Relaxed crystal structures

LaOs2B2C (I4/mmm), relaxed in PBE:
{"group": "I4/mmm", "cell": {"a": 3.783, "c": 11.154}, "sites": [["La", "2a", 0, 0, 0], ["Os", "4d", 0, 0.5, 0.25], ["B", "4e", 0, 0, 0.3641], ["C", "2b", 0, 0, 0.5]]}

LaIrC2 (P41), relaxed in PBE:
{"group": "P4_1", "cell": {"a": 4.004, "c": 15.289}, "sites": [["La", "4a", 0.3478, 0.3527, 0], ["Ir", "4a", 0.1548, 0.8492, 0.1553], ["C", "4a", 0.8499, 0.8306, 0.0399], ["C", "4a", 0.651, 0.8426, 0.1134]]}

LaOsC (P42/mmc), relaxed in PBE:
{"group": "P4_2/mmc", "cell": {"a": 3.913, "c": 7.46}, "sites": [["La", "2e", 0, 0, 0.25], ["Os", "2b", 0.5, 0.5, 0], ["C", "2c", 0, 0.5, 0]]}

LaReC (P42/mmc), relaxed in PBE:
{"group": "P4_2/mmc", "cell": {"a": 3.967, "c": 7.403}, "sites": [["La", "2e", 0, 0, 0.25], ["Re", "2b", 0.5, 0.5, 0], ["C", "2c", 0, 0.5, 0]]}

LaTa2O6 (P4/mmm), relaxed in PBE:
{"group": "P4/mmm", "cell": {"a": 3.997, "c": 7.991}, "sites": [["La", "1a", 0, 0, 0], ["Ta", "2h", 0.5, 0.5, 0.2596], ["O", "1c", 0.5, 0.5, 0], ["O", "1d", 0.5, 0.5, 0.5], ["O", "4i", 0, 0.5, 0.2249]]}

LaOs6B2C (I4/mmm), relaxed in PBE:
{"group": "I4/mmm", "cell": {"a": 3.839, "c": 18.844}, "sites": [["La", "2a", 0, 0, 0], ["Os", "8g", 0, 0.5, 0.1494], ["Os", "4e", 0, 0, 0.245], ["B", "4e", 0, 0, 0.4209], ["C", "2b", 0, 0, 0.5]]}

LaOs2Ir4B2 (I4/mmm), relaxed in PBE:
{"group": "I4/mmm", "cell": {"a": 3.867, "c": 18.089}, "sites": [["La", "2a", 0, 0, 0], ["Ir", "8g", 0, 0.5, 0.1432], ["Os", "4e", 0, 0, 0.2476], ["B", "4e", 0, 0, 0.4122]]}
